Relaxed structures from a DFT study of SiH2(NHtBu)2 adsorbed on β-Si3N4(0001) with 6.0 F and 6.0 NH per nm²

They can include metastable forms and reference structures, such as a clean host or a free molecule. Learned potentials proposed many of the starting structures, and made any amorphous part.

A slab (C8F9H49N62Si46), relaxed in r2SCAN+rVV10 with the first 60 atoms held:
174
Lattice="13.1581 0 0 -6.5791 11.3953 0 0 0 32" pbc="T T F"
H 10.907 0.976 5
H 6.859 1.361 5
H 1.971 1.461 5
H 4.328 4.775 5
H 0.28 5.159 5
H 8.55 5.26 5
H -2.251 8.573 5
H 6.859 8.957 5
H 1.971 9.058 5
H 4.546 1.866 5.36
H -0.657 2.727 5.36
H 9.268 3.005 5.359
H -2.033 5.664 5.36
H 5.922 6.525 5.36
H 2.689 6.803 5.359
H 4.546 9.463 5.36
H -0.657 10.323 5.36
H -3.89 10.602 5.359
N 8.772 0 6.197
Si 10.487 0.212 6.197
Si 7.731 1.379 6.197
Si 1.52 2.207 6.197
N -0.203 2.392 6.197
N 4.609 2.426 6.197
N 8.752 2.779 6.197
N 2.193 3.798 6.197
Si 3.908 4.011 6.197
Si 1.152 5.177 6.197
Si 8.099 6.006 6.197
N -1.97 6.225 6.197
N 6.376 6.191 6.197
N 2.173 6.577 6.197
N -4.386 7.597 6.197
Si -2.672 7.809 6.197
Si 7.731 8.975 6.197
Si 1.52 9.804 6.197
N -0.203 9.989 6.197
N 4.609 10.023 6.197
N -4.406 10.375 6.197
N 4.386 0 7.649
N 10.985 1.02 7.649
N 1.97 1.372 7.649
N 6.782 1.406 7.649
Si 5.059 1.591 7.649
Si -1.152 2.42 7.649
Si 9.251 3.586 7.649
N -2.193 3.799 7.649
N 4.406 4.818 7.649
N 0.203 5.205 7.649
N 8.549 5.171 7.649
Si -1.52 5.389 7.649
Si 5.427 6.218 7.649
Si 2.672 7.384 7.649
N 4.386 7.597 7.649
N -2.173 8.617 7.649
N 1.97 8.969 7.649
N 6.782 9.003 7.649
Si 5.059 9.188 7.649
Si -1.152 10.017 7.649
Si -3.908 11.183 7.649
N 8.77 0.001 9.106
Si 10.487 0.202 9.092
Si 7.737 1.387 9.094
Si 1.511 2.21 9.093
N -0.218 2.386 9.103
N 4.623 2.414 9.105
N 8.755 2.794 9.103
N 2.194 3.798 9.105
Si 3.911 3.998 9.093
Si 1.161 5.184 9.092
Si 8.088 6.012 9.091
N -1.958 6.216 9.103
N 6.36 6.186 9.104
N 2.177 6.593 9.105
N -4.386 7.598 9.104
Si -2.67 7.8 9.092
Si 7.739 8.984 9.093
Si 1.509 9.808 9.092
N -0.219 9.983 9.104
N 4.62 10.013 9.104
N -4.403 10.392 9.105
N 10.949 1.029 10.536
N 1.992 1.398 10.539
N 6.793 1.382 10.542
N 4.374 4.821 10.537
N 0.216 5.172 10.537
N 8.573 5.198 10.534
N -2.207 8.623 10.537
N 1.994 8.997 10.537
N 6.793 8.972 10.538
Si 5.073 1.589 10.577
Si -1.164 2.407 10.566
Si 9.249 3.607 10.563
Si -1.5 5.388 10.566
Si 5.415 6.202 10.571
Si 2.664 7.402 10.571
Si 5.077 9.186 10.571
Si -1.161 10.002 10.572
Si -3.913 11.198 10.573
N 4.388 -0.001 10.668
N -2.19 3.8 10.662
N 4.386 7.596 10.675
N -0.147 2.361 11.942
N 8.705 2.75 11.94
N 6.438 6.15 11.944
N -1.97 6.292 11.941
N 2.106 6.545 11.947
N -0.141 9.95 11.947
N 4.61 10.098 11.945
N -4.464 10.339 11.948
Si 10.464 0.232 11.982
Si 7.736 1.366 11.98
Si 1.539 2.219 11.982
N 4.598 2.489 11.956
Si 3.884 4.023 11.982
Si 1.147 5.151 11.983
Si 8.124 6.016 11.979
Si -2.695 7.82 11.979
Si 7.729 8.95 11.983
Si 1.545 9.819 11.98
N 8.77 0.006 12.138
N 2.19 3.799 12.139
N 8.77 7.596 12.131
H 4.515 1.936 12.806
H -0.614 2.592 12.809
H 9.148 3.035 12.804
H -1.934 5.773 12.81
H 5.973 6.399 12.808
H 2.555 6.824 12.81
H 4.632 9.573 12.81
H -0.613 10.254 12.795
H -4.007 10.612 12.812
F 4.346 4.89 13.24
F 2.064 9.002 13.249
F 10.925 1.071 13.258
F 2.015 1.399 13.259
F 6.803 1.389 13.273
F 0.189 5.133 13.259
F 8.619 5.198 13.257
F -2.237 8.636 13.265
F 6.767 8.923 13.255
H -1.831 11.19 13.797
H -0.182 8.464 14.705
H 0.537 10.91 14.895
H 5.367 1.947 15.057
H -3.767 10.967 15.212
Si -2.321 11.295 15.203
N 4.542 1.563 15.501
H 3.143 3.855 15.466
H 4.842 4.206 15.791
C -0.034 8.358 15.78
H 0.984 8.003 15.954
C 0.676 10.748 15.966
H -0.727 7.594 16.142
H 1.708 10.426 16.115
C 3.925 3.801 16.225
N -1.67 10.127 16.273
H 2.05 1.804 16.446
H 7.11 0.306 16.476
C -0.284 9.688 16.498
H -2.334 9.426 16.574
C 4.133 2.356 16.673
H 3.641 4.432 17.07
C 2.821 1.8 17.218
H 6.16 2.683 17.378
H 2.944 0.776 17.581
C 5.21 2.299 17.76
C -0.062 9.506 18.002
H 5.362 1.269 18.086
H 2.479 2.41 18.056
H 0.952 9.156 18.207
H -0.762 8.77 18.405
H -0.22 10.449 18.528
H 4.927 2.901 18.627

A slab (C8F9H49N62Si46), relaxed in r2SCAN+rVV10 with the first 60 atoms held:
174
Lattice="13.1581 0 0 -6.5791 11.3953 0 0 0 32" pbc="T T F"
H 10.907 0.976 5
H 6.859 1.361 5
H 1.971 1.461 5
H 4.328 4.775 5
H 0.28 5.159 5
H 8.55 5.26 5
H -2.251 8.573 5
H 6.859 8.957 5
H 1.971 9.058 5
H 4.546 1.866 5.36
H -0.657 2.727 5.36
H 9.268 3.005 5.359
H -2.033 5.664 5.36
H 5.922 6.525 5.36
H 2.689 6.803 5.359
H 4.546 9.463 5.36
H -0.657 10.323 5.36
H -3.89 10.602 5.359
N 8.772 0 6.197
Si 10.487 0.212 6.197
Si 7.731 1.379 6.197
Si 1.52 2.207 6.197
N -0.203 2.392 6.197
N 4.609 2.426 6.197
N 8.752 2.779 6.197
N 2.193 3.798 6.197
Si 3.908 4.011 6.197
Si 1.152 5.177 6.197
Si 8.099 6.006 6.197
N -1.97 6.225 6.197
N 6.376 6.191 6.197
N 2.173 6.577 6.197
N -4.386 7.597 6.197
Si -2.672 7.809 6.197
Si 7.731 8.975 6.197
Si 1.52 9.804 6.197
N -0.203 9.989 6.197
N 4.609 10.023 6.197
N -4.406 10.375 6.197
N 4.386 0 7.649
N 10.985 1.02 7.649
N 1.97 1.372 7.649
N 6.782 1.406 7.649
Si 5.059 1.591 7.649
Si -1.152 2.42 7.649
Si 9.251 3.586 7.649
N -2.193 3.799 7.649
N 4.406 4.818 7.649
N 0.203 5.205 7.649
N 8.549 5.171 7.649
Si -1.52 5.389 7.649
Si 5.427 6.218 7.649
Si 2.672 7.384 7.649
N 4.386 7.597 7.649
N -2.173 8.617 7.649
N 1.97 8.969 7.649
N 6.782 9.003 7.649
Si 5.059 9.188 7.649
Si -1.152 10.017 7.649
Si -3.908 11.183 7.649
N 8.77 0.001 9.106
Si 10.487 0.202 9.092
Si 7.737 1.387 9.093
Si 1.51 2.21 9.092
N -0.218 2.387 9.103
N 4.622 2.415 9.104
N 8.755 2.794 9.102
N 2.194 3.798 9.104
Si 3.911 3.998 9.093
Si 1.161 5.184 9.092
Si 8.088 6.011 9.092
N -1.958 6.215 9.103
N 6.359 6.186 9.105
N 2.177 6.593 9.105
N -4.387 7.598 9.104
Si -2.67 7.8 9.092
Si 7.738 8.984 9.093
Si 1.508 9.808 9.093
N -0.219 9.983 9.104
N 4.62 10.012 9.105
N -4.404 10.392 9.104
N 10.948 1.028 10.536
N 1.99 1.397 10.536
N 6.792 1.381 10.54
N 4.375 4.82 10.539
N 0.215 5.172 10.537
N 8.572 5.198 10.535
N -2.207 8.622 10.538
N 1.991 8.997 10.539
N 6.793 8.973 10.538
Si 5.073 1.588 10.575
Si -1.164 2.407 10.567
Si 9.248 3.607 10.564
Si -1.5 5.387 10.567
Si 5.415 6.203 10.572
Si 2.663 7.402 10.572
Si 5.077 9.186 10.572
Si -1.163 10.002 10.572
Si -3.914 11.198 10.572
N -2.191 3.8 10.663
N 4.385 7.597 10.675
N -2.193 11.394 10.666
N -0.147 2.36 11.942
N 8.704 2.749 11.939
N 6.437 6.15 11.946
N -1.97 6.292 11.942
N 2.107 6.544 11.947
N -0.145 9.955 11.95
N 4.608 10.098 11.945
N -4.462 10.338 11.948
Si 10.462 0.232 11.982
Si 7.735 1.365 11.977
Si 1.538 2.218 11.979
N 4.595 2.486 11.953
Si 3.883 4.02 11.982
Si 1.147 5.15 11.983
Si 8.123 6.016 11.98
Si -2.695 7.82 11.98
Si 7.73 8.95 11.983
Si 1.541 9.819 11.983
N 8.768 0.006 12.139
N 2.19 3.798 12.135
N 8.77 7.595 12.132
H 4.506 1.93 12.8
H -0.613 2.593 12.81
H 9.146 3.033 12.805
H -1.934 5.772 12.81
H 5.973 6.409 12.809
H 2.547 6.829 12.814
H 4.633 9.574 12.811
H -0.619 10.251 12.799
H -3.99 10.602 12.806
F 10.923 1.071 13.258
F 2.019 1.394 13.252
F 6.797 1.388 13.267
F 4.344 4.872 13.252
F 0.191 5.131 13.26
F 8.619 5.196 13.257
F -2.236 8.639 13.265
F 6.767 8.922 13.255
F 2.055 9.001 13.254
H -1.932 11.226 13.818
H -0.22 8.537 14.804
H 5.387 2.063 14.931
H 0.519 10.976 14.89
H 2.832 3.717 15.067
Si 4.237 0.038 15.24
H -3.801 11.183 15.36
N 4.609 1.693 15.456
H 5.229 4.28 15.647
H 2.021 2.367 15.864
C -0.068 8.472 15.882
C 2.731 3.183 16.013
C 0.662 10.86 15.967
H 0.949 8.115 16.066
H 1.693 10.538 16.126
H -0.766 7.729 16.276
N -1.684 10.275 16.312
H 7.102 0.442 16.433
C 4.088 2.633 16.466
C -0.304 9.832 16.548
C 5.088 3.776 16.607
H -2.357 9.625 16.697
H 2.318 3.869 16.757
H 6.055 3.4 16.95
H 4.731 4.515 17.327
H 3.213 1.098 17.738
C 3.923 1.925 17.813
C -0.077 9.713 18.056
H 4.877 1.519 18.155
H 0.937 9.368 18.274
H -0.778 8.997 18.493
H -0.231 10.679 18.541
H 3.545 2.623 18.563

A slab (C8F9H49N62Si46), relaxed in r2SCAN+rVV10 with the first 60 atoms held:
174
Lattice="13.1581 0 0 -6.5791 11.3953 0 0 0 32" pbc="T T F"
H 10.907 0.976 5
H 6.859 1.361 5
H 1.971 1.461 5
H 4.328 4.775 5
H 0.28 5.159 5
H 8.55 5.26 5
H -2.251 8.573 5
H 6.859 8.957 5
H 1.971 9.058 5
H 4.546 1.866 5.36
H -0.657 2.727 5.36
H 9.268 3.005 5.359
H -2.033 5.664 5.36
H 5.922 6.525 5.36
H 2.689 6.803 5.359
H 4.546 9.463 5.36
H -0.657 10.323 5.36
H -3.89 10.602 5.359
N 8.772 0 6.197
Si 10.487 0.212 6.197
Si 7.731 1.379 6.197
Si 1.52 2.207 6.197
N -0.203 2.392 6.197
N 4.609 2.426 6.197
N 8.752 2.779 6.197
N 2.193 3.798 6.197
Si 3.908 4.011 6.197
Si 1.152 5.177 6.197
Si 8.099 6.006 6.197
N -1.97 6.225 6.197
N 6.376 6.191 6.197
N 2.173 6.577 6.197
N -4.386 7.597 6.197
Si -2.672 7.809 6.197
Si 7.731 8.975 6.197
Si 1.52 9.804 6.197
N -0.203 9.989 6.197
N 4.609 10.023 6.197
N -4.406 10.375 6.197
N 4.386 0 7.649
N 10.985 1.02 7.649
N 1.97 1.372 7.649
N 6.782 1.406 7.649
Si 5.059 1.591 7.649
Si -1.152 2.42 7.649
Si 9.251 3.586 7.649
N -2.193 3.799 7.649
N 4.406 4.818 7.649
N 0.203 5.205 7.649
N 8.549 5.171 7.649
Si -1.52 5.389 7.649
Si 5.427 6.218 7.649
Si 2.672 7.384 7.649
N 4.386 7.597 7.649
N -2.173 8.617 7.649
N 1.97 8.969 7.649
N 6.782 9.003 7.649
Si 5.059 9.188 7.649
Si -1.152 10.017 7.649
Si -3.908 11.183 7.649
N 8.772 0.002 9.105
Si 10.489 0.204 9.093
Si 7.74 1.388 9.093
Si 1.508 2.21 9.093
N -0.219 2.387 9.104
N 4.622 2.415 9.105
N 8.756 2.796 9.105
N 2.192 3.798 9.104
Si 3.908 3.999 9.092
Si 1.159 5.184 9.092
Si 8.089 6.008 9.093
N -1.957 6.215 9.104
N 6.361 6.185 9.102
N 2.175 6.592 9.103
N -4.386 7.596 9.106
Si -2.669 7.798 9.092
Si 7.739 8.982 9.092
Si 1.509 9.809 9.092
N -0.219 9.985 9.105
N 4.621 10.014 9.103
N -4.402 10.391 9.105
N 10.953 1.027 10.537
N 1.991 1.398 10.538
N 6.796 1.378 10.54
N 4.371 4.825 10.535
N 0.215 5.173 10.538
N 8.566 5.193 10.54
N -2.208 8.623 10.537
N 1.993 8.997 10.537
N 6.793 8.969 10.536
Si 5.079 1.589 10.572
Si -1.162 2.408 10.572
Si 9.246 3.6 10.576
Si -1.502 5.389 10.572
Si 5.41 6.207 10.563
Si 2.664 7.403 10.567
Si 5.077 9.185 10.567
Si -1.163 10.002 10.572
Si -3.915 11.2 10.571
N 4.387 0 10.675
N -2.192 3.801 10.667
N 4.383 7.599 10.663
N -0.143 2.363 11.948
N 4.615 2.5 11.947
N 6.425 6.165 11.939
N -1.969 6.297 11.949
N 2.116 6.545 11.942
N -0.141 9.949 11.947
N 4.609 10.09 11.943
N -4.471 10.34 11.945
Si 10.468 0.226 11.981
Si 7.735 1.354 11.982
Si 1.542 2.22 11.983
N 8.705 2.74 11.955
Si 3.888 4.028 11.98
Si 1.155 5.152 11.979
Si 8.108 6.02 11.975
Si -2.695 7.824 11.981
Si 7.726 8.948 11.982
Si 1.546 9.815 11.983
N 2.197 3.798 12.131
N 8.769 7.594 12.136
N 2.195 11.394 12.136
H 4.623 1.97 12.809
H -0.608 2.641 12.806
H 9.218 2.947 12.81
H -1.989 5.738 12.798
H 5.959 6.407 12.804
H 2.547 6.836 12.81
H 4.641 9.569 12.81
H -0.608 10.19 12.812
H -4.029 10.623 12.811
F 10.939 1.053 13.255
F 6.766 1.323 13.252
F 2.048 1.401 13.255
F 4.349 4.867 13.257
F 0.219 5.139 13.264
F 8.56 5.2 13.266
F -2.245 8.681 13.25
F 6.769 8.926 13.258
F 2.04 8.995 13.259
H -2.144 4.13 13.804
H -0.669 6.96 14.73
H 8.693 3.774 14.93
H -3.16 6.405 14.864
H 8.559 0.667 15.149
Si 11.014 3.703 15.236
H -1.23 2.543 15.391
N 9.381 3.239 15.438
H 6.835 2.466 15.549
C -0.67 7.141 15.805
C -3.11 6.617 15.934
H 10.098 0.701 16.012
H -0.849 8.206 15.976
C 9.029 0.902 16.106
H -3.325 7.678 16.067
H 0.325 6.897 16.188
N -1.452 4.859 16.291
H 9.269 6.035 16.43
C 8.79 2.37 16.474
C 7.291 2.653 16.524
C -1.734 6.285 16.502
H -0.556 4.593 16.677
H 7.106 3.693 16.804
H 8.619 0.236 16.869
H 6.802 2.009 17.258
H 10.49 2.475 17.83
C 9.413 2.661 17.841
C -1.719 6.571 18.005
H 9.258 3.705 18.119
H -1.913 7.627 18.205
H -0.744 6.321 18.432
H -2.476 5.972 18.513
H 8.97 2.021 18.607

A slab (C8F9H49N62Si46), relaxed in r2SCAN+rVV10 with the first 60 atoms held:
174
Lattice="13.1581 0 0 -6.5791 11.3953 0 0 0 32" pbc="T T F"
H 10.907 0.976 5
H 6.859 1.361 5
H 1.971 1.461 5
H 4.328 4.775 5
H 0.28 5.159 5
H 8.55 5.26 5
H -2.251 8.573 5
H 6.859 8.957 5
H 1.971 9.058 5
H 4.546 1.866 5.36
H -0.657 2.727 5.36
H 9.268 3.005 5.359
H -2.033 5.664 5.36
H 5.922 6.525 5.36
H 2.689 6.803 5.359
H 4.546 9.463 5.36
H -0.657 10.323 5.36
H -3.89 10.602 5.359
N 8.772 0 6.197
Si 10.487 0.212 6.197
Si 7.731 1.379 6.197
Si 1.52 2.207 6.197
N -0.203 2.392 6.197
N 4.609 2.426 6.197
N 8.752 2.779 6.197
N 2.193 3.798 6.197
Si 3.908 4.011 6.197
Si 1.152 5.177 6.197
Si 8.099 6.006 6.197
N -1.97 6.225 6.197
N 6.376 6.191 6.197
N 2.173 6.577 6.197
N -4.386 7.597 6.197
Si -2.672 7.809 6.197
Si 7.731 8.975 6.197
Si 1.52 9.804 6.197
N -0.203 9.989 6.197
N 4.609 10.023 6.197
N -4.406 10.375 6.197
N 4.386 0 7.649
N 10.985 1.02 7.649
N 1.97 1.372 7.649
N 6.782 1.406 7.649
Si 5.059 1.591 7.649
Si -1.152 2.42 7.649
Si 9.251 3.586 7.649
N -2.193 3.799 7.649
N 4.406 4.818 7.649
N 0.203 5.205 7.649
N 8.549 5.171 7.649
Si -1.52 5.389 7.649
Si 5.427 6.218 7.649
Si 2.672 7.384 7.649
N 4.386 7.597 7.649
N -2.173 8.617 7.649
N 1.97 8.969 7.649
N 6.782 9.003 7.649
Si 5.059 9.188 7.649
Si -1.152 10.017 7.649
Si -3.908 11.183 7.649
N 8.77 0.001 9.106
Si 10.487 0.202 9.092
Si 7.737 1.386 9.094
Si 1.51 2.21 9.092
N -0.218 2.387 9.103
N 4.623 2.414 9.105
N 8.754 2.795 9.103
N 2.194 3.798 9.104
Si 3.911 3.998 9.092
Si 1.161 5.184 9.092
Si 8.089 6.011 9.092
N -1.958 6.215 9.103
N 6.361 6.187 9.104
N 2.177 6.593 9.105
N -4.386 7.598 9.105
Si -2.669 7.8 9.094
Si 7.739 8.984 9.093
Si 1.508 9.808 9.092
N -0.219 9.984 9.104
N 4.621 10.013 9.105
N -4.402 10.392 9.104
N 10.948 1.028 10.536
N 1.991 1.397 10.536
N 6.793 1.379 10.542
N 4.377 4.822 10.536
N 0.214 5.171 10.536
N 8.572 5.198 10.536
N -2.204 8.622 10.54
N 1.992 8.996 10.536
N 6.795 8.973 10.539
Si 5.074 1.588 10.576
Si -1.165 2.407 10.567
Si 9.245 3.605 10.566
Si -1.502 5.386 10.567
Si 5.417 6.205 10.571
Si 2.664 7.402 10.571
Si 5.078 9.187 10.572
Si -1.161 10.003 10.573
Si -3.914 11.198 10.573
N 4.386 -0.001 10.671
N -2.193 3.799 10.665
N 4.386 7.598 10.675
N -0.146 2.361 11.941
N 8.697 2.748 11.943
N 6.439 6.154 11.945
N -1.97 6.289 11.943
N 2.107 6.543 11.944
N -0.141 9.958 11.95
N 4.612 10.099 11.945
N -4.46 10.339 11.95
Si 10.465 0.232 11.982
Si 7.732 1.359 11.981
Si 1.539 2.219 11.978
N 4.6 2.49 11.954
Si 3.884 4.023 11.977
Si 1.147 5.149 11.98
Si 8.126 6.018 11.981
Si -2.69 7.82 11.984
Si 7.732 8.95 11.984
Si 1.545 9.818 11.98
N 8.771 0.004 12.139
N 2.192 3.799 12.132
N -4.384 7.596 12.135
H 4.515 1.942 12.806
H -0.612 2.593 12.809
H 9.143 3.03 12.807
H -1.938 5.768 12.809
H 5.977 6.419 12.806
H 2.55 6.825 12.809
H 4.634 9.574 12.81
H -0.606 10.246 12.805
H -3.981 10.598 12.806
F 4.346 4.886 13.24
F 2.074 8.99 13.238
F 10.925 1.073 13.257
F 2.02 1.398 13.252
F 6.791 1.364 13.271
F 0.193 5.129 13.259
F 8.62 5.196 13.257
F -2.22 8.636 13.266
F 6.768 8.921 13.255
H -2.084 11.217 14.007
H -0.179 9.269 14.833
H 5.383 2.122 14.98
H 2.864 3.909 14.968
H 0.321 10.959 15.083
Si 4.077 0.194 15.389
H 2.607 0.091 15.546
N 4.559 1.838 15.489
H 5.295 4.401 15.526
C 0.261 9.969 15.546
H 2 2.639 15.839
H 1.281 9.646 15.758
C 2.741 3.435 15.942
C 4.074 2.863 16.436
C 5.121 3.969 16.514
N -1.933 10.424 16.509
H 2.352 4.178 16.643
H -1.076 7.904 16.713
C -0.563 10.003 16.828
H 6.067 3.576 16.895
H 4.789 4.768 17.18
H -2.587 10.175 17.238
H 6.727 0.573 17.408
C -0.624 8.598 17.425
H 0.375 8.239 17.679
H 3.121 1.459 17.801
C 3.868 2.256 17.827
C 0.088 10.963 17.832
H 1.097 10.635 18.092
H 4.8 1.84 18.212
H -1.224 8.593 18.339
H 3.511 3.019 18.523
H -0.503 11.015 18.75
